Relaxed point defects in Ag2CdSnSe2S2 (C2)

Each is one defect in a periodic cell, named by the atoms that it adds and removes. Nearby atoms may have rearranged, and its site needn't be the most stable one. Unless it was free, the lattice is the bulk crystal's, which may come from another functional.

Sn in place of one Ag atom (Ag11Cd6S12Se12Sn7, charge +2, atomic moments summing to 0.7 μB), loosely relaxed in r2SCAN+rVV10:
48
Lattice="4.1672 -8.7172 5.3122 4.1672 8.7172 5.3122 -5.0877 0 10.513" pbc="T T T"
S 0.589 1.493 1.951
Ag 1.562 -3.001 3.781
Ag 1.582 2.834 3.81
Se -0.418 -1.379 4.526
Cd 4.157 0.145 5.386
Cd 4.109 5.837 5.378
Se 2.039 -4.301 6.016
Se 2.025 1.529 6.047
Ag 0.051 -0.124 6.784
S 4.776 -1.484 7.239
S -1.892 1.413 7.18
S 4.819 4.293 7.266
Sn 2.888 -2.833 7.92
Sn 2.88 3 7.951
S 0.965 -1.52 8.609
S 0.993 4.347 8.645
Ag -1.015 2.893 8.944
Ag -0.866 -3.141 9.134
Ag 5.679 -0.095 9.079
Se -2.972 -1.45 9.724
Se 3.738 -4.279 9.837
Se 3.728 1.546 9.866
Cd 1.697 0 10.503
Cd 1.644 -5.718 10.562
Cd 1.635 5.898 10.577
Se -0.414 1.605 11.222
Se 6.208 -1.379 11.323
Se -0.519 -4.394 11.376
Sn -2.419 -0.007 11.952
Ag 4.21 -3.023 12.099
Ag 4.176 2.837 12.107
S 2.261 -1.477 12.505
S 2.239 4.361 12.549
Sn 0.333 -8.577 13.12
Sn 0.43 -2.883 13.174
Sn 7.002 0.045 13.264
Sn 0.379 3.028 13.297
S -1.513 -1.513 13.913
S 5.17 1.46 13.92
S -1.553 4.338 13.894
Ag 3.291 -0.13 14.32
Se 1.22 1.446 15.081
Se 1.214 -4.255 15.159
Cd -0.942 -5.655 15.741
Se 3.677 -1.392 16.593
Ag 1.669 -2.959 17.412
Ag 1.592 2.657 17.372
S 2.608 1.38 19.244

Sn in place of one Cd atom (Ag12Cd5S12Se12Sn7, charge +2), relaxed in r2SCAN+rVV10:
48
Lattice="4.1672 -8.7172 5.3122 4.1672 8.7172 5.3122 -5.0877 0 10.513" pbc="T T T"
S 0.628 1.491 1.896
Ag 1.546 -3.023 3.783
Ag 1.671 2.806 3.789
Se -0.414 -1.327 4.511
Se 2.146 -4.363 6.012
Se 2.028 1.509 6.028
Ag 0.021 -0.098 6.808
S 4.853 -1.469 7.218
S -1.906 1.465 7.226
S 4.755 4.333 7.264
Sn -3.74 0.066 7.915
Sn 2.842 3.008 7.927
Sn 2.984 -2.779 7.991
S 1.014 -1.523 8.594
S 0.966 4.378 8.632
Ag -0.938 -3.037 9.079
Ag 5.713 -0.069 9.095
Ag -0.875 2.753 9.085
Se 3.77 -4.34 9.82
Se -2.952 -1.389 9.833
Se 3.699 1.513 9.81
Cd 1.627 -5.727 10.564
Cd 1.625 0.042 10.567
Cd 1.625 5.936 10.567
Se -0.515 -4.344 11.311
Se 6.211 -1.395 11.306
Se -0.454 1.502 11.331
Ag 4.181 -3.036 12.053
Ag -2.475 -0.079 12.058
Ag 4.15 2.768 12.052
S 2.237 -1.519 12.545
S 2.29 4.375 12.498
Sn 0.272 -2.782 13.142
Sn 6.994 0.064 13.221
Sn 0.413 3.007 13.204
S -1.596 -1.478 13.926
S 5.155 1.459 13.908
S -1.498 4.339 13.864
Ag 3.226 -0.101 14.337
Se 1.117 -4.372 15.113
Se 1.227 1.515 15.107
Sn -0.913 -5.789 15.825
Cd -0.915 0.136 15.824
Cd -0.914 5.879 15.822
Se 3.666 -1.332 16.631
Ag 1.687 -3.033 17.341
Ag 1.59 2.798 17.354
S 2.623 1.486 19.248

Ag in place of one Cd atom (Ag33Cd15S32Se32Sn16, charge -1), relaxed in r2SCAN+rVV10:
128
Lattice="5.0877 11.6229 -10.513 -5.0877 11.6229 10.513 15.966 0 -5.1452" pbc="T T T"
S 17.897 13.034 -12.351
Ag 15.936 11.537 -11.934
Se 13.9 13.144 -11.169
Cd 11.788 11.693 -10.453
Cd 18.499 8.776 -10.41
Se 9.675 13.141 -9.753
Se 16.404 10.245 -9.684
Se 16.416 16.048 -9.688
Ag 7.613 11.544 -8.965
Ag 14.386 8.627 -8.919
Ag 14.383 14.45 -8.929
S 5.691 13.07 -8.588
S 12.421 10.145 -8.501
S 12.415 15.958 -8.503
Sn 3.857 11.714 -7.88
Sn 10.523 8.792 -7.821
Sn 10.513 14.602 -7.839
Sn 17.235 17.511 -7.77
S 8.622 10.15 -7.168
S 8.615 15.956 -7.168
S 15.359 7.24 -7.109
S 15.342 13.056 -7.101
S 15.342 18.865 -7.093
Ag 6.647 14.423 -6.769
Ag 13.418 5.7 -6.652
Ag 6.656 8.642 -6.73
Ag 13.378 11.539 -6.676
Ag 13.377 17.349 -6.677
Se 4.634 10.23 -5.955
Se 4.639 16.057 -5.987
Se 11.373 7.325 -5.919
Se 11.346 13.147 -5.915
Se 11.353 18.958 -5.91
Cd 2.554 14.588 -5.279
Cd 9.271 5.872 -5.191
Cd 9.241 11.681 -5.206
Cd 9.252 17.484 -5.213
Se 7.165 7.333 -4.493
Se 7.147 13.156 -4.505
Se 7.15 18.951 -4.49
Se 13.877 4.426 -4.432
Se 13.867 10.241 -4.437
Se 13.87 16.049 -4.437
Se 13.872 21.874 -4.421
Ag 11.9 2.856 -3.656
Ag 5.122 5.736 -3.726
Ag 11.839 8.623 -3.671
Ag 5.133 11.541 -3.729
Ag 11.838 14.448 -3.676
Ag 5.121 17.33 -3.744
Ag 11.858 20.272 -3.676
S 3.172 7.262 -3.316
S 3.168 13.061 -3.298
S 3.172 18.857 -3.286
S 9.891 4.328 -3.239
S 9.877 10.151 -3.246
S 9.874 15.958 -3.244
S 9.88 21.769 -3.245
Sn 7.985 2.987 -2.574
Sn 1.305 5.877 -2.602
Sn 7.984 8.795 -2.572
Sn 1.276 11.703 -2.626
Sn 7.982 14.593 -2.574
Sn 7.983 20.412 -2.572
Sn 14.662 5.88 -2.545
Sn 14.689 11.703 -2.52
S 6.08 4.33 -1.907
S 6.088 10.149 -1.897
S 6.089 15.957 -1.904
S 12.794 18.855 -1.856
S 6.085 21.768 -1.899
S 12.794 7.262 -1.828
S 12.797 13.06 -1.848
Ag 4.091 2.835 -1.487
Ag 4.126 8.62 -1.467
Ag 4.127 14.445 -1.466
Ag 4.104 20.275 -1.462
Ag 10.844 5.734 -1.417
Ag 10.837 11.538 -1.409
Ag 10.841 17.33 -1.403
Se 2.107 4.42 -0.724
Se 8.805 7.334 -0.65
Se 2.098 10.242 -0.708
Se 2.096 16.05 -0.706
Se 8.815 18.952 -0.654
Se 2.091 21.876 -0.719
Se 8.819 13.156 -0.643
Ag 0.011 3.007 0.002
Cd 6.696 5.874 0.047
Cd -0.001 8.758 0
Cd 0 14.588 0
Cd -0.001 20.427 0.003
Cd 6.726 11.681 0.061
Cd 6.714 17.482 0.065
Se 4.591 7.322 0.779
Se 11.331 10.227 0.814
Se 4.619 13.146 0.772
Se 11.326 16.056 0.838
Se 4.614 18.955 0.768
Ag 2.533 5.696 1.498
Ag 2.588 11.539 1.532
Ag 2.587 17.348 1.536
Ag 9.305 8.644 1.592
Ag 9.324 14.416 1.626
S 0.607 7.245 1.967
S 7.343 10.155 2.028
S 0.623 13.056 1.956
S 7.352 15.95 2.018
S 0.624 18.865 1.952
Sn -1.268 17.51 2.626
Sn 5.443 8.793 2.677
Sn 12.108 11.714 2.737
Sn 5.453 14.601 2.696
S 3.545 10.146 3.358
S 3.551 15.958 3.359
S 10.276 13.07 3.451
Ag 1.581 8.626 3.779
Ag 8.348 11.551 3.831
Ag 1.583 14.449 3.784
Se -0.439 10.246 4.539
Se -0.448 16.049 4.544
Se 6.29 13.15 4.616
Cd -2.533 8.776 5.266
Cd 4.178 11.694 5.308
Cd -2.554 14.587 5.277
Se 2.067 13.144 6.024
Ag 0.033 11.537 6.791
S -1.931 13.033 7.205
